Relaxed crystal structures

AgCuGa2Se4 (I-42m), relaxed in HSE06:
{"group": "I-42m", "cell": {"a": 5.62, "c": 11.933}, "sites": [["Ag", "2a", 0, 0, 0], ["Cu", "2b", 0, 0, 0.5], ["Ga", "4d", 0, 0.5, 0.25], ["Se", "8i", 0.2361, 0.2361, 0.3691]]}

CuAuAl2S4 (I-42m), relaxed in HSE06:
{"group": "I-42m", "cell": {"a": 5.317, "c": 11.163}, "sites": [["Au", "2a", 0, 0, 0], ["Cu", "2b", 0, 0, 0.5], ["Al", "4d", 0, 0.5, 0.25], ["S", "8i", 0.236, 0.236, 0.3649]]}

AgCuIn2S4 (I-42m), relaxed in HSE06:
{"group": "I-42m", "cell": {"a": 5.674, "c": 11.444}, "sites": [["Ag", "2a", 0, 0, 0], ["Cu", "2b", 0, 0, 0.5], ["In", "4d", 0, 0.5, 0.25], ["S", "8i", 0.2334, 0.2334, 0.3776]]}
